Relaxed point defects in NiAl3 (Pnma)

Each is one defect in a periodic cell, named by the atoms that it adds and removes. Nearby atoms may have rearranged, and its site needn't be the most stable one. Unless it was free, the lattice is the bulk crystal's, which may come from another functional.

One interstitial H atom (Al24HNi8), relaxed in r2SCAN with the lattice free:
33
Lattice="-6.5785 0 -4.8397 6.5523 0 -4.804 0.0131 -7.2737 4.8219" pbc="T T T"
Al -0.102 -1.804 -6.847
Al 1.046 -4.031 -5.526
Al -3.392 -1.802 -5.249
Al 3.173 -1.836 -5.231
Ni -0.895 -5.456 -5.07
Ni 0.803 -1.804 -4.586
Al -1.163 -0.392 -4.17
Al -1.14 -3.213 -4.147
Al 5.425 -0.425 -4.13
Al -4.449 -3.232 -3.117
Al 2.11 -3.212 -3.105
Al -4.455 -0.426 -3.123
Al 2.117 -0.406 -3.099
Al 0.045 -5.456 -2.833
H 3.869 -5.456 -2.765
Ni -2.478 -1.814 -2.696
Ni 4.087 -1.824 -2.679
Ni -4.18 -5.456 -2.192
Ni 2.441 -5.456 -2.219
Al -0.089 -1.834 -2.025
Al -2.187 -6.87 -1.794
Al -2.187 -4.042 -1.794
Al 4.425 -6.94 -1.674
Al 4.425 -3.972 -1.674
Al -5.506 -6.881 -0.722
Al 1.105 -6.858 -0.691
Al 1.105 -4.054 -0.691
Ni -0.883 -5.456 -0.308
Al -3.33 -5.456 0.216
Ni 0.816 -1.834 0.235
Al 3.324 -5.456 0.416
Al -1.15 -3.246 0.652
Al 0.028 -5.456 1.97
